Relaxed structures: P21/c SrNb2O6(101) on P63/mmc MoSe2(0001)

1 cell of SrNb2O6(101) on 8 of MoSe2(0001), with [010] along [1-100]; the film is strained by +2.6% and −1.7% in the plane and −0.3% along its normal. The learned potential PET-MAD placed the film on the substrate, for up to three pairs of terminations. DFT then relaxed up to 6 Å on each side of the interface, with the rest of the substrate held and the rest of the film rigid, and the same atoms of each slab alone.

The interface (32 Mo, 24 Nb, 72 O, 64 Se and 12 Sr atoms), relaxed in r2SCAN+rVV10:
204
Lattice="0 5.733 0 -13.2399 0 0 0 0 57.6" pbc="T T F"
Se -11.58 0.955 6.671
Se -8.27 0.955 6.671
Se -4.96 0.955 6.671
Se -1.65 0.955 6.671
Se -13.235 3.822 6.671
Se -9.925 3.822 6.671
Se -6.615 3.822 6.671
Se -3.305 3.822 6.671
Mo -13.237 1.91 8.325
Mo -9.927 1.91 8.325
Mo -6.617 1.91 8.325
Mo -3.307 1.91 8.325
Mo -11.582 4.777 8.325
Mo -8.272 4.777 8.325
Mo -4.962 4.777 8.325
Mo -1.652 4.777 8.325
Se -11.582 0.954 9.974
Se -8.272 0.954 9.974
Se -4.962 0.954 9.974
Se -1.653 0.954 9.974
Se -13.237 3.821 9.974
Se -9.928 3.821 9.974
Se -6.617 3.821 9.974
Se -3.307 3.821 9.974
Se -9.93 1.911 13.259
Se -6.62 1.911 13.259
Se -3.31 1.911 13.259
Se 0 1.911 13.259
Se -11.585 4.777 13.259
Se -8.275 4.777 13.259
Se -4.965 4.777 13.259
Se -1.655 4.777 13.259
Mo -11.585 0.956 14.918
Mo -8.275 0.956 14.918
Mo -4.965 0.956 14.918
Mo -1.655 0.956 14.918
Mo -9.93 3.822 14.918
Mo -6.62 3.822 14.918
Mo -3.31 3.822 14.918
Mo 0 3.822 14.918
Se -9.93 1.911 16.578
Se -6.62 1.911 16.578
Se -3.31 1.911 16.578
Se 0 1.911 16.578
Se -11.585 4.777 16.578
Se -8.275 4.777 16.578
Se -4.965 4.777 16.578
Se -1.655 4.777 16.578
Se -11.585 0.956 19.822
Se -8.275 0.956 19.822
Se -4.965 0.956 19.822
Se -1.655 0.956 19.822
Se -9.93 3.822 19.822
Se -6.62 3.822 19.822
Se -3.31 3.822 19.822
Se 0 3.822 19.822
Mo -9.93 1.911 21.482
Mo -6.62 1.911 21.482
Mo -3.31 1.911 21.482
Mo 0 1.911 21.482
Mo -11.585 4.777 21.482
Mo -8.275 4.777 21.482
Mo -4.965 4.777 21.482
Mo -1.655 4.777 21.482
Se -11.585 0.956 23.141
Se -8.275 0.956 23.141
Se -4.965 0.956 23.141
Se -1.655 0.956 23.141
Se -9.93 3.822 23.141
Se -6.62 3.822 23.141
Se -3.31 3.822 23.141
Se 0 3.822 23.141
Se -9.916 1.918 26.348
Se -11.596 4.79 26.342
Se -6.592 1.911 26.387
Se -3.311 1.925 26.424
Se -0.009 1.913 26.372
Se -8.25 4.793 26.353
Se -4.946 4.793 26.411
Se -1.668 4.788 26.395
Mo -11.575 0.961 28.008
Mo -8.265 0.965 28.022
Mo -13.23 3.828 28.021
Mo -9.928 3.848 27.984
Mo -6.621 3.823 28.033
Mo -4.963 0.963 28.08
Mo -1.642 0.962 28.055
Mo -3.301 3.836 28.079
Se -9.923 1.962 29.634
Se -13.2 1.915 29.686
Se -6.642 1.919 29.706
Se -3.291 1.919 29.737
Se -11.575 4.782 29.66
Se -8.287 4.78 29.669
Se -4.992 4.769 29.716
Se -1.611 4.782 29.702
O -10.013 0.306 31.995
O -3.234 4.903 32.287
O -0.581 3.228 32.592
O -7.157 0.052 32.681
O -5.098 2.037 32.799
Sr -1.694 0.989 33.183
Nb -11.001 1.097 33.205
Nb -4.159 3.701 33.232
O -12.589 0.068 33.264
O -11.125 3.045 33.322
Sr -8.794 4.232 33.651
Nb -6.207 0.875 33.922
Nb -12.879 3.857 33.951
O -2.927 2.897 34.348
O -5.278 4.723 34.261
O -9.955 0.674 34.644
O -7.376 2.248 34.589
O -1.162 4.95 34.937
O -0.293 2.51 35.146
O -7.472 5.544 35.413
O -4.929 1.23 35.68
O -11.726 4.594 35.768
O -9.415 3.048 36.034
Nb -8.561 1.193 36.129
Nb -1.974 3.607 36.074
Sr -6.044 3.66 36.458
O -3.507 4.596 36.551
O -2.345 1.723 36.707
Sr -13.186 0.713 36.85
Nb -10.61 4.03 37.135
O -9.685 0.168 37.235
Nb -3.946 0.811 37.203
O -7.399 1.792 37.472
O -0.948 4.026 37.575
O -11.689 2.595 37.806
O -5.561 5.464 38.145
O -4.754 2.193 38.247
O -11.869 5.058 38.581
O -9.361 3.658 38.814
O -2.922 0.144 38.929
Nb -6.409 1.113 39.165
O -0.615 1.755 39.195
Nb -12.992 3.65 39.215
Sr -10.379 1.164 39.54
O -7.961 0.183 39.708
O -6.797 3.035 39.825
Sr -4.409 4.05 39.99
Nb -1.79 0.785 40.294
O -0.894 4.642 40.325
Nb -8.34 3.985 40.372
O -11.848 3.014 40.589
O -5.384 0.776 40.704
O -2.892 2.2 40.94
O -9.997 5.058 41.283
O -9.203 2.598 41.369
O -3.067 5.457 41.718
O -0.578 1.141 41.95
O -7.356 4.643 42.064
O -5.069 3.014 42.327
Nb -10.866 3.671 42.282
Nb -4.175 1.141 42.363
Sr -1.558 3.614 42.662
O -12.403 4.62 42.829
O -11.241 1.741 42.944
Sr -8.825 0.757 43.112
Nb -6.214 4.005 43.439
O -5.343 0.163 43.462
Nb -12.794 0.815 43.493
O -3.039 1.781 43.724
O -9.836 3.991 43.837
O -7.332 2.595 44.071
O -1.204 5.464 44.41
O -0.397 2.193 44.512
O -7.512 5.058 44.846
O -5.004 3.658 45.078
O -11.805 0.144 45.194
O -9.508 1.753 45.446
Nb -2.004 1.119 45.457
Nb -8.588 3.637 45.52
Sr -5.999 1.213 45.777
O -3.614 0.217 45.95
O -2.45 3.07 46.106
Sr -13.177 4.012 46.195
Nb -10.646 0.749 46.544
Nb -3.986 4.073 46.574
O -9.769 4.633 46.635
O -7.465 3.035 46.858
O -1.036 0.672 46.974
O -11.765 2.124 47.225
O -5.678 5.138 47.459
O -4.785 2.721 47.727
O -11.862 5.405 48.051
O -9.369 1.292 48.167
O -3.07 4.793 48.326
O -0.723 2.904 48.411
Nb -12.984 1.066 48.741
Nb -6.324 3.798 48.675
Sr -10.44 3.488 48.93
O -8.107 4.553 49.207
Sr -4.289 0.973 49.422
O -6.636 1.879 49.411
Nb -1.814 3.992 49.418
Nb -8.186 0.746 49.484
O -0.86 5.628 49.879
O -11.99 1.876 49.952
O -5.484 4.549 50.046
O -2.728 2.891 50.475
O -9.046 1.123 50.933

The strained slab of P21/c SrNb2O6(101) alone (24 Nb, 72 O and 12 Sr atoms), relaxed in r2SCAN+rVV10:
108
Lattice="0 5.733 0 -13.2399 0 0 0 0 33.6" pbc="T T F"
O -10.165 0.824 7.182
O -3.219 4.791 7.659
O -0.457 3.121 8.088
O -7.195 0.054 8.176
O -5.062 2.016 8.26
Nb -11.008 1.203 8.635
O -12.56 0.066 8.718
Sr -1.669 0.978 8.709
Nb -4.132 3.675 8.7
O -11.078 3.129 8.93
Sr -8.745 4.178 9.201
Nb -6.193 0.858 9.384
Nb -12.856 3.894 9.451
O -5.238 4.746 9.707
O -2.887 2.896 9.821
O -9.815 0.653 9.947
O -7.322 2.255 10.082
O -1.155 4.967 10.409
O -0.283 2.545 10.671
O -7.424 5.534 10.903
O -4.903 1.241 11.15
O -11.717 4.63 11.258
O -9.424 3.033 11.498
Nb -8.542 1.186 11.574
Nb -1.951 3.604 11.559
Sr -6.003 3.65 11.934
O -3.494 4.602 12.023
O -2.334 1.733 12.191
Sr -13.181 0.724 12.34
Nb -10.6 4.035 12.609
O -9.688 0.179 12.666
Nb -3.937 0.811 12.677
O -7.398 1.787 12.934
O -0.942 4.05 13.06
O -11.677 2.604 13.28
O -5.549 5.474 13.619
O -4.742 2.203 13.721
O -11.857 5.068 14.055
O -9.349 3.668 14.287
O -2.91 0.153 14.403
Nb -6.398 1.122 14.638
O -0.603 1.765 14.669
Nb -12.981 3.659 14.688
Sr -10.367 1.174 15.013
O -7.949 0.192 15.182
O -6.785 3.044 15.299
Sr -4.397 4.06 15.464
Nb -1.778 0.795 15.768
Nb -8.328 3.994 15.845
O -0.882 4.652 15.799
O -11.836 3.024 16.063
O -5.372 0.786 16.178
O -2.88 2.21 16.413
O -9.191 2.607 16.843
O -9.986 5.067 16.757
O -3.055 5.467 17.192
O -0.566 1.151 17.424
O -7.344 4.653 17.537
Nb -4.163 1.151 17.837
O -5.057 3.023 17.8
Nb -10.854 3.681 17.755
Sr -1.546 3.624 18.136
O -12.391 4.63 18.302
O -11.229 1.75 18.417
Sr -8.813 0.767 18.586
O -5.331 0.173 18.935
Nb -6.202 4.015 18.913
Nb -12.782 0.824 18.967
O -3.028 1.791 19.197
O -9.824 4 19.31
O -7.32 2.604 19.544
O -1.192 5.474 19.883
O -0.385 2.203 19.985
O -7.5 5.068 20.319
O -4.992 3.668 20.552
O -11.793 0.153 20.667
Nb -1.992 1.129 20.93
O -9.497 1.762 20.92
Nb -8.576 3.647 20.994
Sr -5.988 1.223 21.25
O -3.602 0.227 21.423
O -2.438 3.08 21.58
Sr -13.165 4.021 21.668
Nb -10.634 0.758 22.017
Nb -3.974 4.082 22.047
O -9.757 4.642 22.109
O -7.453 3.045 22.331
O -1.025 0.682 22.447
O -11.753 2.134 22.698
O -5.666 5.148 22.933
O -4.773 2.731 23.2
O -11.85 5.415 23.525
O -9.358 1.301 23.64
O -3.058 4.802 23.799
O -0.711 2.913 23.885
Nb -6.313 3.807 24.148
Nb -12.973 1.076 24.214
Sr -10.428 3.498 24.404
O -8.095 4.563 24.681
Sr -4.277 0.983 24.895
O -6.624 1.889 24.884
Nb -1.802 4.002 24.892
Nb -8.174 0.756 24.958
O -11.978 1.885 25.426
O -0.848 5.637 25.353
O -5.472 4.559 25.52
O -2.716 2.901 25.948
O -9.035 1.133 26.407
